Relaxed structures: Ba2AuO2Br

In Ba2AuO2Br, one Br atom in 4 was replaced by S or Te. All runs used one cell of 24 atoms, in which the atoms and the lattice relaxed.

Ba2AuO2Br (R-3m), relaxed in r2SCAN+D3(BJ)-ATM (our DFT code):
{"group": "R-3m", "cell": {"a": 4.325, "c": 29.776}, "sites": [["Au", "3a", 0, 0, 0], ["Ba", "6c", 0, 0, 0.2463], ["Br", "3b", 0, 0, 0.5], ["O", "6c", 0, 0, 0.0672]]}

S substituting for Br in Ba2AuO2Br (R-3m), 1 in 4, spin-polarized, relaxed in r2SCAN (our DFT code):
{"group": "R-3m", "cell": {"a": 8.697, "c": 29.501}, "sites": [["Au", "3b", 0, 0, 0.5], ["Au", "9d", 0, 0.5, 0.5], ["Ba", "6c", 0, 0, 0.2533], ["Ba", "18h", 0.0111, 0.5055, 0.7419], ["Br", "9e", 0, 0.5, 0], ["O", "6c", 0, 0, 0.4336], ["O", "18h", 0.0009, 0.5004, 0.4326], ["S", "3a", 0, 0, 0]]}

S substituting for Br in Ba2AuO2Br (R-3m), 1 in 4, spin-polarized, relaxed in PBEsol (our DFT code):
{"group": "R-3m", "cell": {"a": 8.595, "c": 29.152}, "sites": [["Au", "3b", 0, 0, 0.5], ["Au", "9d", 0, 0.5, 0.5], ["Ba", "6c", 0, 0, 0.2539], ["Ba", "18h", 0.0103, 0.5051, 0.7416], ["Br", "9e", 0, 0.5, 0], ["O", "6c", 0, 0, 0.4329], ["O", "18h", 0.001, 0.5005, 0.4322], ["S", "3a", 0, 0, 0]]}

S substituting for Br in Ba2AuO2Br (R-3m), 1 in 4, spin-polarized, relaxed in vdW-DF2 (VASP):
{"group": "R-3m", "cell": {"a": 8.855, "c": 30.461}, "sites": [["Au", "3a", 0, 0, 0], ["Au", "9e", 0, 0.5, 0], ["Ba", "6c", 0, 0, 0.2459], ["Ba", "18h", 0.0093, 0.5046, 0.2418], ["Br", "9d", 0, 0.5, 0.5], ["O", "6c", 0, 0, 0.0669], ["O", "18h", 0.0008, 0.5004, 0.9324], ["S", "3b", 0, 0, 0.5]]}

S substituting for Br in Ba2AuO2Br (R-3m), 1 in 4, spin-polarized, relaxed in r2SCAN+D3(BJ)-ATM (our DFT code):
{"group": "R-3m", "cell": {"a": 8.662, "c": 29.397}, "sites": [["Au", "3b", 0, 0, 0.5], ["Au", "9d", 0, 0.5, 0.5], ["Ba", "6c", 0, 0, 0.2536], ["Ba", "18h", 0.0107, 0.5053, 0.7418], ["Br", "9e", 0, 0.5, 0], ["O", "6c", 0, 0, 0.4334], ["O", "18h", 0.001, 0.5005, 0.4325], ["S", "3a", 0, 0, 0]]}

Te substituting for Br in Ba2AuO2Br (R-3m), 1 in 4, spin-polarized, relaxed in r2SCAN (our DFT code):
{"group": "R-3m", "cell": {"a": 8.698, "c": 30.349}, "sites": [["Au", "3b", 0, 0, 0.5], ["Au", "9d", 0, 0.5, 0.5], ["Ba", "6c", 0, 0, 0.2547], ["Ba", "18h", 0.0012, 0.5006, 0.7472], ["Br", "9e", 0, 0.5, 0], ["O", "6c", 0, 0, 0.4346], ["O", "18h", 0.003, 0.5015, 0.4344], ["Te", "3a", 0, 0, 0]]}

Te substituting for Br in Ba2AuO2Br (R-3m), 1 in 4, spin-polarized, relaxed in PBEsol (our DFT code):
{"group": "R-3m", "cell": {"a": 8.6, "c": 29.938}, "sites": [["Au", "3b", 0, 0, 0.5], ["Au", "9d", 0, 0.5, 0.5], ["Ba", "6c", 0, 0, 0.2553], ["Ba", "18h", 0.0018, 0.5009, 0.7464], ["Br", "9e", 0, 0.5, 0], ["O", "6c", 0, 0, 0.4342], ["O", "18h", 0.0028, 0.5014, 0.4339], ["Te", "3a", 0, 0, 0]]}

Te substituting for Br in Ba2AuO2Br (R-3m), 1 in 4, spin-polarized, relaxed in vdW-DF2 (VASP):
{"group": "R-3m", "cell": {"a": 8.864, "c": 31.341}, "sites": [["Au", "3b", 0, 0, 0.5], ["Au", "9d", 0, 0.5, 0.5], ["Ba", "6c", 0, 0, 0.2554], ["Ba", "18h", 0.0004, 0.5002, 0.7471], ["Br", "9e", 0, 0.5, 0], ["O", "6c", 0, 0, 0.4342], ["O", "18h", 0.0032, 0.5016, 0.4341], ["Te", "3a", 0, 0, 0]]}

Te substituting for Br in Ba2AuO2Br (R-3m), 1 in 4, spin-polarized, relaxed in r2SCAN+D3(BJ)-ATM (our DFT code):
{"group": "R-3m", "cell": {"a": 8.666, "c": 30.223}, "sites": [["Au", "3a", 0, 0, 0], ["Au", "9e", 0, 0.5, 0], ["Ba", "6c", 0, 0, 0.245], ["Ba", "18h", 0.0011, 0.5005, 0.247], ["Br", "9d", 0, 0.5, 0.5], ["O", "6c", 0, 0, 0.0656], ["O", "18h", 0.0031, 0.5015, 0.9342], ["Te", "3b", 0, 0, 0.5]]}
